Relaxed structures: Sr2ScRuO6

One point defect at a time was put into Sr2ScRuO6: Sc-on-Sr antisite; O interstitial. The perfect cell has 30 atoms. Its lattice was held, and the atoms relaxed.

Sr2ScRuO6 (C2/m), spin-polarized, not the ground state, relaxed in r2SCAN+D3(BJ):
{"group": "C2/m", "cell": {"a": 9.715, "b": 5.608, "c": 5.657, "beta": 125.43}, "sites": [["O", "4i", 0.2418, 0.5, 0.7985], ["O", "8j", 0.03, 0.257, 0.2886], ["Ru", "2d", 0, 0.5, 0.5], ["Sc", "2a", 0, 0, 0], ["Sr", "4i", 0.2493, 0, 0.7457]]}

A neutral Sc-on-Sr antisite in Sr2ScRuO6 (C2/m), 30-atom cell, spin-polarized, not the ground state, relaxed in r2SCAN:
30
Lattice="-3.288 0 4.6214 6.4551 0 4.6258 4.8716 8.4388 0.0022" pbc="T T T"
Sr 1.606 2.747 1.147
O 4.324 7.177 1.642
Ru 3.242 5.637 2.339
O 1.901 1.242 3.205
O 2.301 4.144 3.184
O 6.773 7.197 3.207
Sc 0.113 0 3.265
Sr 4.868 2.938 3.428
O 2.137 6.898 3.397
O -0.285 2.886 3.738
O 4.586 5.552 3.741
O 4.496 0 3.775
Sc 1.589 2.798 4.621
Sc 6.461 5.641 4.623
O -1.168 0 5.171
O 3.477 2.683 5.52
O 8.349 5.756 5.522
Sr 3.189 5.692 5.771
Sr 3.182 0 5.897
O 5.874 4.062 5.862
O 1.002 4.377 5.86
O 0.935 1.423 6.068
O 5.806 7.015 6.07
O 5.907 1.262 6.266
Ru -0.09 0 6.894
Ru 4.826 2.802 6.963
O 3.885 4.295 7.807
O 3.72 1.54 8.02
Sr 6.451 5.501 8.052
Sc 3.161 0 9.238

A neutral Sc-on-Sr antisite in Sr2ScRuO6 (C2/m), 30-atom cell, spin-polarized, not the ground state, relaxed in PBEsol:
30
Lattice="-3.2704 0 4.5999 6.4158 0 4.6009 4.8431 8.3888 0.0005" pbc="T T T"
Sr 1.595 2.721 1.143
O 4.301 7.135 1.635
Ru 3.223 5.604 2.324
O 1.884 1.235 3.185
O 2.281 4.114 3.159
O 6.728 7.153 3.186
Sc 0.109 0 3.255
Sr 4.84 2.929 3.406
O 2.117 6.858 3.377
O -0.287 2.871 3.73
O 4.556 5.517 3.731
O 4.46 0 3.764
Sc 6.401 0 4.592
Sc 1.581 2.781 4.598
Sc 6.424 5.608 4.599
O -1.161 0 5.145
O 3.461 2.662 5.481
O 8.304 5.726 5.481
Sr 3.168 5.668 5.743
O 5.849 4.036 5.834
O 1.006 4.353 5.833
Sr 3.156 0 5.873
O 0.935 1.418 6.04
O 5.778 6.971 6.041
O 5.873 1.253 6.236
Ru -0.096 0 6.862
Ru 4.795 2.785 6.924
O 3.853 4.275 7.759
O 3.689 1.531 7.977
Sr 6.413 5.46 8.006

A neutral Sc-on-Sr antisite in Sr2ScRuO6 (C2/m), 30-atom cell, spin-polarized, not the ground state, relaxed in r2SCAN+D3(BJ):
30
Lattice="-3.2801 0 4.6087 6.4354 0 4.6102 4.8577 8.4113 0.0007" pbc="T T T"
Sr 1.602 2.738 1.142
O 4.311 7.154 1.635
Ru 3.232 5.619 2.33
O 1.895 1.238 3.196
O 2.293 4.129 3.172
O 6.753 7.173 3.197
Sc 0.106 0 3.264
Sr 4.853 2.928 3.416
O 2.128 6.876 3.386
O -0.285 2.874 3.729
O 4.573 5.537 3.73
O 4.482 0 3.765
Sc 1.585 2.788 4.606
Sc 6.442 5.623 4.607
O -1.166 0 5.153
O 3.466 2.674 5.499
O 8.324 5.737 5.5
O 5.857 4.049 5.841
O 1 4.362 5.841
Sr 3.179 5.673 5.752
Sr 3.17 0 5.879
O 0.932 1.419 6.05
O 5.789 6.992 6.05
O 5.888 1.258 6.245
Ru -0.093 0 6.875
Ru 4.81 2.792 6.939
O 3.871 4.283 7.782
O 3.706 1.535 7.995
Sr 6.43 5.483 8.026
Sc 3.148 0 9.212

A neutral O interstitial in Sr2ScRuO6 (C2/m), 30-atom cell, spin-polarized, not the ground state, relaxed in r2SCAN:
31
Lattice="-3.288 0 4.6214 6.4551 0 4.6258 4.8716 8.4388 0.0022" pbc="T T T"
Sr 1.532 2.722 1.105
O 3.933 6.796 1.054
O 3.96 4.048 1.369
Ru 3.175 5.53 2.359
O 2.519 1.619 3.117
O 2.36 7.053 3.298
O -0.072 2.913 3.384
O 4.801 5.744 3.405
O 7.014 7.375 3.406
Sr 4.648 8.377 3.433
Sr 4.806 2.826 3.479
O 2.536 4.379 3.783
O 7.934 6.8 4.352
Sc 1.587 2.778 4.591
Sc 11.218 8.37 4.641
Sc 6.392 5.553 4.724
O 0.767 1.104 5.456
O 5.468 3.991 5.649
O 3.2 8.317 5.769
O 3.143 2.605 5.917
Sr 3.154 5.618 5.871
Sr 3.178 0.092 5.97
O 5.536 1.279 5.971
O 7.971 5.155 6.11
O 5.521 6.866 6.056
Ru -0.057 0.071 6.811
Ru 4.756 2.78 6.962
O 1.496 0.22 7.948
O 3.975 4.243 7.956
Sr 6.508 5.482 8.127
O 4.016 1.499 8.231

A neutral O interstitial in Sr2ScRuO6 (C2/m), 30-atom cell, spin-polarized, not the ground state, relaxed in PBEsol:
31
Lattice="-3.2704 0 4.5999 6.4158 0 4.6009 4.8431 8.3888 0.0005" pbc="T T T"
O 3.914 6.741 1.033
Sr 1.521 2.705 1.098
O 3.925 4.01 1.36
Ru 3.156 5.496 2.344
O 2.516 1.631 3.089
O 2.352 7.02 3.274
O -0.061 2.9 3.353
O 4.784 5.716 3.371
O 6.988 7.351 3.414
Sr 4.613 8.323 3.414
Sr 4.777 2.81 3.452
O 2.525 4.363 3.776
O 7.9 6.763 4.351
Sc 1.576 2.759 4.563
Sc 11.146 8.317 4.616
Sc 6.352 5.52 4.697
O 0.762 1.087 5.406
O 5.429 3.961 5.602
Sr 3.134 5.584 5.847
O 3.165 8.26 5.752
O 5.49 1.259 5.943
O 3.108 2.591 5.9
Sr 3.151 0.102 5.952
O 5.476 6.812 6.027
O 7.911 5.118 6.084
Ru -0.062 0.071 6.775
Ru 4.726 2.762 6.926
O 1.491 0.221 7.902
O 3.96 4.233 7.914
Sr 6.467 5.446 8.082
O 3.992 1.492 8.203

A neutral O interstitial in Sr2ScRuO6 (C2/m), 30-atom cell, spin-polarized, not the ground state, relaxed in r2SCAN+D3(BJ):
31
Lattice="-3.2801 0 4.6087 6.4354 0 4.6102 4.8577 8.4113 0.0007" pbc="T T T"
O 3.92 6.773 1.046
Sr 1.528 2.711 1.1
O 3.944 4.03 1.362
Ru 3.164 5.512 2.35
O 2.511 1.615 3.109
O 2.351 7.031 3.286
O -0.068 2.902 3.369
O 4.789 5.728 3.391
O 6.992 7.352 3.404
Sr 4.633 8.351 3.417
Sr 4.793 2.818 3.467
O 2.53 4.365 3.774
O 7.921 6.78 4.34
Sc 1.58 2.768 4.577
Sc 11.184 8.342 4.623
Sc 6.375 5.539 4.707
O 0.76 1.098 5.436
O 5.448 3.981 5.626
O 3.184 8.285 5.755
O 5.517 1.276 5.947
O 3.127 2.599 5.902
Sr 3.145 5.6 5.852
Sr 3.166 0.095 5.951
O 5.504 6.84 6.042
O 7.942 5.133 6.091
Ru -0.06 0.07 6.792
Ru 4.741 2.772 6.939
O 1.491 0.225 7.924
O 3.965 4.234 7.933
Sr 6.488 5.46 8.1
O 4.005 1.493 8.206
